Relaxed structures from a DFT study of Te on Si's site at the 90° Shockley partial in Si (Fd-3m)

They can include metastable forms and reference structures, such as a clean host or a free molecule. Learned potentials proposed many of the starting structures, and made any amorphous part.

The defect in the dipole's cell (Si575Te), relaxed in r2SCAN:
576
Lattice="18.8602 -18.9094 0.0129 21.0645 18.9094 -0.0214 0 0 15.3992" pbc="T T T"
Si 19.644 -16.148 0.014
Si 21.83 -15.346 0.018
Si 15.071 -13 0.01
Si 21.739 -12.988 0.015
Si 17.292 -12.204 0.015
Si 23.923 -12.158 0.015
Si 10.543 -9.879 0.013
Si 17.26 -9.84 0.014
Si 23.899 -9.816 0.014
Si 19.485 -9.054 0.016
Si 19.512 -6.695 0.019
Si 26.129 -6.695 0.013
Si 8.26 -5.886 0.009
Si 15.066 -5.902 0.009
Si 21.738 -5.903 0.02
Si 28.346 -5.948 0.031
Si 15.163 -3.535 0.011
Si 21.833 -3.547 0.026
Si 3.685 -2.757 0.016
Si 17.436 -2.76 0.015
Si 24.058 -2.748 0.034
Si 17.724 -0.41 0.024
Si 1.091 0.399 0.021
Si 19.958 0.399 0.017
Si 20.246 2.748 0.019
Si 26.949 2.715 0.019
Si 34.014 2.7 0
Si 7.339 2.792 0.003
Si 13.739 2.893 0.022
Si 29.303 3.386 0.028
Si 22.492 3.548 0.024
Si 36.224 3.545 -0.005
Si 15.948 3.602 0.014
Si 29.346 5.797 0.011
Si 16.014 5.936 0.012
Si 22.611 5.905 0.012
Si 31.597 6.624 -0.009
Si 18.223 6.71 0.008
Si 24.855 6.681 0.017
Si 24.89 9.047 0.005
Si 11.646 9.064 -0.008
Si 18.249 9.056 0.003
Si 13.854 9.818 0.022
Si 20.456 9.85 -0.002
Si 27.128 9.824 0.011
Si 13.838 12.149 0.047
Si 20.425 12.205 -0.01
Si 27.104 12.201 -0.002
Si 22.634 12.996 -0.009
Si 22.542 15.355 -0.014
Si 28.409 -3.604 0.077
Si 30.617 -2.868 0.118
Si 3.355 -0.397 0.077
Si 24.225 -0.395 0.057
Si 7.629 0.429 0.072
Si 26.408 0.415 0.098
Si 13.341 0.611 0.27
Si 31.112 -0.612 0.588
Si 11.129 0.617 1.261
Si 33.325 -0.605 1.622
Si 11.718 -3.428 1.809
Si 10.574 2.869 1.764
Si 16.327 -16.147 1.932
Si 18.527 -15.344 1.939
Si 18.424 -12.988 1.937
Si 25.024 -12.956 1.926
Si 13.893 -12.261 1.933
Si 20.63 -12.197 1.938
Si 13.889 -9.869 1.928
Si 20.597 -9.841 1.937
Si 27.187 -9.815 1.912
Si 16.129 -9.067 1.941
Si 29.407 -9.099 1.93
Si 9.429 -9.047 1.939
Si 22.804 -9.04 1.941
Si 29.409 -6.78 1.942
Si 16.161 -6.692 1.946
Si 22.83 -6.691 1.942
Si 9.434 -6.642 1.929
Si 18.407 -5.912 1.946
Si 25.045 -5.908 1.937
Si 11.685 -5.828 1.87
Si 25.129 -3.557 1.946
Si 4.838 -3.535 1.945
Si 33.756 -2.89 1.907
Si 14.054 -2.704 1.915
Si 27.539 -0.414 1.933
Si 37.73 0.405 1.9
Si 4.077 2.762 1.933
Si 16.959 2.75 1.945
Si 23.585 2.751 1.949
Si 32.727 3.377 1.915
Si 19.183 3.546 1.946
Si 6.227 3.611 1.907
Si 12.708 3.729 1.927
Si 32.715 5.792 1.913
Si 19.293 5.901 1.935
Si 25.97 5.889 1.946
Si 12.733 6.037 1.934
Si 14.95 6.733 1.937
Si 21.516 6.7 1.936
Si 8.341 6.771 1.866
Si 28.266 9.021 1.933
Si 14.958 9.06 1.942
Si 21.555 9.059 1.927
Si 17.155 9.846 1.927
Si 23.78 9.848 1.927
Si 17.124 12.189 1.919
Si 23.758 12.212 1.92
Si 19.315 12.988 1.916
Si 25.982 13.008 1.923
Si 19.222 15.338 1.904
Si 21.406 16.144 1.909
Si 21.096 18.503 1.918
Si 31.602 -6.015 2.005
Si 18.506 -3.549 1.954
Si 20.751 -2.752 1.954
Si 27.339 -2.774 1.971
Si 7.061 -2.706 1.956
Si 14.52 -0.375 2.017
Si 20.951 -0.396 1.979
Si 4.483 0.416 1.998
Si 16.737 0.397 1.975
Si 23.181 0.413 1.967
Si 30.372 2.634 2.012
Si 25.875 3.522 1.956
Si 28.244 6.619 1.953
Si 31.587 -3.691 2.059
Si 6.795 -0.339 2.107
Si 29.769 0.332 2.25
Si 11.229 -0.343 3.468
Si 34.27 0.333 3.629
Si 9.465 3.686 3.699
Si 26.089 -9.067 3.845
Si 12.774 -9.037 3.845
Si 12.79 -6.636 3.826
Si 10.658 -2.651 3.757
Si 36.58 -0.416 3.759
Si 1.112 0.406 3.84
Si 26.494 0.37 3.841
Si 33.988 2.697 3.809
Si 13.679 2.781 3.834
Si 36.211 3.529 3.825
Si 9.449 6.011 3.768
Si 31.605 6.628 3.847
Si 18.24 9.036 3.848
Si 20.419 12.194 3.842
Si 27.148 12.25 3.843
Si 16.026 12.957 3.85
Si 22.625 12.986 3.843
Si 22.528 15.342 3.833
Si 18.117 16.146 3.823
Si 19.65 -16.145 3.864
Si 21.834 -15.34 3.869
Si 15.064 -13.014 3.852
Si 21.735 -12.99 3.864
Si 17.287 -12.215 3.859
Si 23.926 -12.191 3.861
Si 10.545 -9.876 3.86
Si 17.261 -9.851 3.86
Si 23.89 -9.849 3.861
Si 19.486 -9.061 3.862
Si 19.518 -6.702 3.865
Si 26.093 -6.74 3.859
Si 28.307 -6.037 3.856
Si 15.05 -5.874 3.869
Si 21.742 -5.904 3.867
Si 8.323 -5.806 3.862
Si 28.328 -3.729 3.866
Si 34.825 -3.609 3.858
Si 15.121 -3.497 3.879
Si 21.842 -3.55 3.869
Si 8.312 -3.39 3.854
Si 3.662 -2.766 3.86
Si 24.066 -2.755 3.868
Si 17.411 -2.746 3.882
Si 3.341 -0.405 3.867
Si 24.27 -0.4 3.861
Si 13.425 0.424 3.911
Si 19.931 0.404 3.927
Si 26.972 2.699 3.89
Si 20.25 2.751 3.876
Si 7.293 2.895 3.859
Si 15.897 3.546 3.864
Si 22.498 3.552 3.871
Si 29.351 5.816 3.907
Si 15.993 5.896 3.859
Si 22.617 5.914 3.862
Si 18.206 6.686 3.858
Si 24.862 6.701 3.863
Si 11.642 6.772 3.856
Si 11.641 9.091 3.861
Si 24.905 9.071 3.854
Si 13.86 9.811 3.871
Si 20.447 9.838 3.852
Si 27.149 9.857 3.851
Si 13.85 12.133 3.893
Si 30.467 -2.875 3.989
Si 17.68 -0.394 3.954
Si 29.315 3.416 3.963
Si 7.704 0.605 4.124
Si 29.901 -0.623 4.465
Si 9.905 0.609 5.128
Si 27.711 -0.61 5.557
Si 10.441 2.853 5.632
Si 11.707 -3.438 5.743
Si 33.444 -0.427 5.663
Si 37.702 0.395 5.687
Si 8.355 6.752 5.719
Si 19.228 15.345 5.749
Si 21.108 18.511 5.733
Si 16.303 -16.156 5.775
Si 18.51 -15.357 5.786
Si 18.414 -12.998 5.788
Si 25.022 -12.941 5.8
Si 13.941 -12.209 5.778
Si 20.622 -12.207 5.79
Si 20.588 -9.851 5.79
Si 13.915 -9.834 5.769
Si 27.195 -9.825 5.765
Si 9.429 -9.05 5.786
Si 22.796 -9.057 5.786
Si 29.401 -9.063 5.795
Si 16.15 -9.05 5.783
Si 16.18 -6.683 5.783
Si 22.818 -6.71 5.791
Si 29.401 -6.741 5.801
Si 9.433 -6.649 5.785
Si 31.61 -6.009 5.822
Si 18.424 -5.906 5.79
Si 25.029 -5.938 5.785
Si 11.68 -5.835 5.765
Si 4.823 -3.552 5.777
Si 25.095 -3.602 5.792
Si 18.529 -3.548 5.793
Si 27.307 -2.893 5.778
Si 33.713 -2.793 5.759
Si 7.03 -2.709 5.77
Si 14.013 -2.698 5.828
Si 20.779 -2.75 5.797
Si 21.05 -0.4 5.816
Si 4.322 0.409 5.819
Si 23.289 0.406 5.809
Si 16.942 2.747 5.798
Si 4.08 2.774 5.782
Si 23.591 2.756 5.795
Si 19.174 3.543 5.795
Si 25.866 3.531 5.793
Si 32.86 3.503 5.769
Si 6.235 3.633 5.803
Si 12.653 3.584 5.761
Si 12.7 5.929 5.767
Si 19.289 5.901 5.787
Si 25.968 5.898 5.787
Si 32.785 5.877 5.766
Si 14.917 6.684 5.781
Si 21.515 6.695 5.786
Si 28.226 6.664 5.802
Si 14.945 9.018 5.785
Si 28.257 9.049 5.783
Si 21.553 9.054 5.777
Si 17.147 9.815 5.771
Si 23.778 9.843 5.778
Si 17.128 12.157 5.76
Si 23.751 12.205 5.768
Si 19.312 12.988 5.762
Si 25.974 12.993 5.767
Si 21.414 16.148 5.757
Si 31.589 -3.686 5.856
Si 6.529 -0.374 5.883
Si 16.564 0.407 5.875
Si 30.635 2.675 5.861
Si 14.247 -0.335 5.964
Si 31.255 0.366 6.069
Si 9.812 -0.373 7.313
Si 10.407 -2.682 7.599
Si 36.734 -0.41 7.645
Si 26.781 0.337 7.573
Si 34.523 0.366 7.573
Si 9.461 3.679 7.592
Si 9.439 6.002 7.646
Si 19.642 -16.148 7.713
Si 21.829 -15.346 7.718
Si 15.073 -12.998 7.709
Si 21.739 -12.988 7.715
Si 17.294 -12.202 7.714
Si 23.923 -12.157 7.716
Si 10.55 -9.867 7.712
Si 17.264 -9.837 7.714
Si 23.9 -9.815 7.714
Si 12.786 -9.054 7.696
Si 19.489 -9.05 7.716
Si 26.107 -9.034 7.691
Si 12.814 -6.669 7.676
Si 19.522 -6.69 7.719
Si 26.132 -6.694 7.707
Si 8.26 -5.885 7.709
Si 15.07 -5.897 7.71
Si 21.75 -5.898 7.718
Si 28.346 -5.931 7.725
Si 28.401 -3.588 7.731
Si 34.83 -3.635 7.654
Si 8.185 -3.511 7.699
Si 15.167 -3.531 7.713
Si 21.858 -3.539 7.724
Si 3.685 -2.756 7.716
Si 17.442 -2.757 7.718
Si 24.095 -2.747 7.717
Si 17.736 -0.407 7.732
Si 24.457 -0.405 7.668
Si 1.088 0.398 7.721
Si 19.98 0.398 7.725
Si 20.253 2.749 7.72
Si 27.026 2.699 7.674
Si 34.021 2.701 7.695
Si 7.337 2.792 7.704
Si 13.735 2.894 7.724
Si 29.337 3.437 7.724
Si 22.503 3.546 7.719
Si 36.229 3.546 7.693
Si 15.943 3.605 7.717
Si 29.363 5.831 7.709
Si 16.012 5.939 7.713
Si 22.614 5.905 7.713
Si 31.612 6.642 7.691
Si 11.643 6.743 7.687
Si 18.22 6.713 7.709
Si 24.858 6.682 7.713
Si 24.891 9.049 7.705
Si 11.643 9.066 7.693
Si 18.247 9.059 7.703
Si 13.859 9.799 7.706
Si 27.128 9.827 7.711
Si 20.454 9.853 7.699
Si 13.847 12.122 7.717
Si 20.425 12.208 7.691
Si 27.104 12.203 7.699
Si 16.03 12.938 7.673
Si 22.633 12.999 7.693
Si 22.541 15.357 7.686
Si 18.122 16.135 7.669
Si 30.621 -2.87 7.817
Si 3.352 -0.397 7.776
Si 7.628 0.429 7.772
Si 13.333 0.613 7.974
Si 31.176 -0.612 8.226
Si 11.124 0.618 8.964
Si 33.338 -0.614 9.328
Si 11.718 -3.427 9.509
Si 10.571 2.87 9.466
Si 16.327 -16.146 9.632
Si 18.527 -15.343 9.639
Si 18.425 -12.987 9.637
Si 25.023 -12.955 9.627
Si 13.902 -12.254 9.633
Si 20.632 -12.194 9.638
Si 13.896 -9.862 9.629
Si 20.601 -9.837 9.637
Si 27.186 -9.814 9.613
Si 16.135 -9.062 9.641
Si 29.403 -9.092 9.632
Si 9.432 -9.045 9.64
Si 22.81 -9.034 9.641
Si 29.404 -6.772 9.637
Si 16.169 -6.686 9.646
Si 22.842 -6.683 9.642
Si 9.435 -6.64 9.629
Si 18.417 -5.905 9.646
Si 25.06 -5.897 9.635
Si 11.686 -5.826 9.57
Si 4.836 -3.535 9.646
Si 25.164 -3.543 9.639
Si 33.783 -2.898 9.595
Si 14.053 -2.703 9.615
Si 20.776 -2.748 9.647
Si 21.059 -0.397 9.645
Si 27.685 -0.416 9.603
Si 23.344 0.396 9.605
Si 37.719 0.403 9.597
Si 23.618 2.747 9.633
Si 4.075 2.763 9.633
Si 16.959 2.754 9.644
Si 32.749 3.392 9.614
Si 19.184 3.548 9.642
Si 25.909 3.501 9.617
Si 6.225 3.611 9.607
Si 12.705 3.731 9.628
Si 32.727 5.804 9.612
Si 19.293 5.903 9.634
Si 25.987 5.876 9.626
Si 12.732 6.038 9.634
Si 14.948 6.736 9.637
Si 21.517 6.701 9.634
Si 8.34 6.772 9.568
Si 28.267 9.027 9.634
Si 14.957 9.061 9.64
Si 21.554 9.06 9.627
Si 17.154 9.848 9.627
Si 23.78 9.848 9.627
Si 17.122 12.19 9.616
Si 23.757 12.213 9.621
Si 19.313 12.99 9.615
Si 25.981 13.008 9.624
Si 19.219 15.34 9.601
Si 21.403 16.145 9.608
Si 21.088 18.504 9.616
Si 31.619 -6.074 9.673
Si 31.646 -3.772 9.696
Si 18.522 -3.542 9.653
Si 27.385 -2.767 9.66
Si 7.059 -2.706 9.656
Si 14.519 -0.374 9.716
Si 4.481 0.416 9.698
Si 16.735 0.401 9.671
Si 30.408 2.664 9.695
Si 28.253 6.627 9.652
Si 6.793 -0.339 9.807
Si 29.903 0.354 9.878
Si 11.228 -0.343 11.168
Si 34.264 0.331 11.341
Si 9.464 3.687 11.4
Si 26.094 -9.053 11.547
Si 12.776 -9.035 11.545
Si 12.791 -6.635 11.526
Si 28.41 -3.686 11.546
Si 10.657 -2.651 11.457
Si 36.577 -0.413 11.466
Si 1.107 0.407 11.539
Si 26.536 0.431 11.45
Si 33.988 2.696 11.514
Si 13.679 2.782 11.533
Si 36.211 3.526 11.528
Si 9.448 6.012 11.469
Si 31.61 6.629 11.548
Si 24.871 6.686 11.55
Si 18.238 9.038 11.548
Si 24.909 9.061 11.546
Si 20.416 12.195 11.542
Si 27.147 12.249 11.544
Si 22.622 12.987 11.543
Si 22.523 15.343 11.534
Si 18.119 16.148 11.524
Si 19.649 -16.143 11.565
Si 21.834 -15.338 11.569
Si 15.065 -13.016 11.554
Si 21.737 -12.986 11.564
Si 17.288 -12.214 11.56
Si 23.928 -12.186 11.561
Si 10.547 -9.876 11.56
Si 17.264 -9.849 11.561
Si 23.896 -9.84 11.562
Si 19.49 -9.058 11.562
Si 19.525 -6.697 11.565
Si 26.106 -6.72 11.561
Si 28.32 -6.008 11.562
Si 15.052 -5.872 11.568
Si 21.752 -5.898 11.566
Si 8.322 -5.807 11.563
Si 34.831 -3.612 11.559
Si 15.124 -3.495 11.575
Si 21.856 -3.542 11.57
Si 8.31 -3.391 11.554
Si 30.601 -2.954 11.617
Si 3.658 -2.766 11.56
Si 24.091 -2.751 11.559
Si 17.416 -2.744 11.575
Si 3.337 -0.405 11.567
Si 17.707 -0.394 11.63
Si 24.325 -0.401 11.582
Si 13.423 0.424 11.607
Si 19.974 0.399 11.584
Si 26.987 2.745 11.59
Si 20.261 2.75 11.564
Si 7.292 2.895 11.559
Si 22.511 3.546 11.555
Si 15.896 3.552 11.564
Si 29.358 5.818 11.605
Si 15.991 5.903 11.562
Si 22.623 5.909 11.553
Si 18.205 6.688 11.557
Si 11.641 6.774 11.556
Si 11.641 9.094 11.56
Si 13.862 9.809 11.573
Si 20.445 9.839 11.551
Si 27.15 9.856 11.552
Si 13.851 12.128 11.592
Si 16.026 12.955 11.55
Si 29.336 3.417 11.655
Si 7.704 0.605 11.824
Si 30.257 -0.702 11.916
Si 9.905 0.609 12.829
Si 10.442 2.853 13.331
Si 11.708 -3.438 13.441
Si 33.456 -0.427 13.387
Si 37.702 0.394 13.393
Si 8.356 6.754 13.418
Si 21.108 18.512 13.436
Si 16.302 -16.156 13.479
Si 18.51 -15.355 13.488
Si 18.416 -12.995 13.488
Si 25.023 -12.94 13.499
Si 13.935 -12.217 13.479
Si 20.625 -12.201 13.49
Si 13.911 -9.839 13.469
Si 20.593 -9.843 13.49
Si 27.196 -9.822 13.464
Si 9.428 -9.054 13.486
Si 16.147 -9.053 13.483
Si 29.402 -9.061 13.495
Si 22.804 -9.044 13.486
Si 9.433 -6.651 13.484
Si 16.177 -6.685 13.482
Si 22.828 -6.692 13.494
Si 29.406 -6.737 13.502
Si 31.617 -6.014 13.531
Si 18.422 -5.908 13.487
Si 25.046 -5.912 13.49
Si 11.679 -5.836 13.464
Si 4.821 -3.553 13.476
Si 25.105 -3.559 13.503
Si 18.526 -3.55 13.488
Si 27.362 -2.957 13.496
Si 33.73 -2.791 13.467
Si 7.029 -2.709 13.47
Si 14.014 -2.698 13.524
Si 20.775 -2.75 13.492
Si 21.035 -0.398 13.5
Te 27.92 -0.428 13.465
Si 4.322 0.41 13.517
Si 23.262 0.417 13.497
Si 16.947 2.747 13.491
Si 4.08 2.775 13.481
Si 23.579 2.762 13.494
Si 19.18 3.539 13.487
Si 25.85 3.533 13.499
Si 32.847 3.487 13.47
Si 6.235 3.634 13.502
Si 12.655 3.584 13.459
Si 12.702 5.929 13.465
Si 19.291 5.898 13.482
Si 25.965 5.897 13.487
Si 32.778 5.864 13.468
Si 14.915 6.691 13.487
Si 21.519 6.69 13.48
Si 28.226 6.654 13.503
Si 14.941 9.029 13.496
Si 21.554 9.05 13.473
Si 28.257 9.042 13.483
Si 17.146 9.816 13.474
Si 23.78 9.835 13.473
Si 17.126 12.157 13.463
Si 23.752 12.2 13.465
Si 19.31 12.989 13.464
Si 25.974 12.992 13.467
Si 19.223 15.346 13.454
Si 21.41 16.148 13.46
Si 31.615 -3.697 13.566
Si 6.528 -0.374 13.582
Si 16.576 0.405 13.556
Si 30.624 2.643 13.562
Si 14.255 -0.336 13.653
Si 31.259 0.335 13.773
Si 9.812 -0.373 15.012
Si 10.408 -2.682 15.298
Si 34.535 0.372 15.287
Si 9.462 3.679 15.291
Si 9.441 6.002 15.345
Si 12.779 -9.062 15.395
Si 26.106 -9.035 15.39
Si 12.81 -6.675 15.375
Si 34.823 -3.634 15.37
Si 8.186 -3.512 15.397
Si 36.74 -0.411 15.355
Si 11.645 6.742 15.385
Si 16.029 12.94 15.379
Si 18.117 16.134 15.379
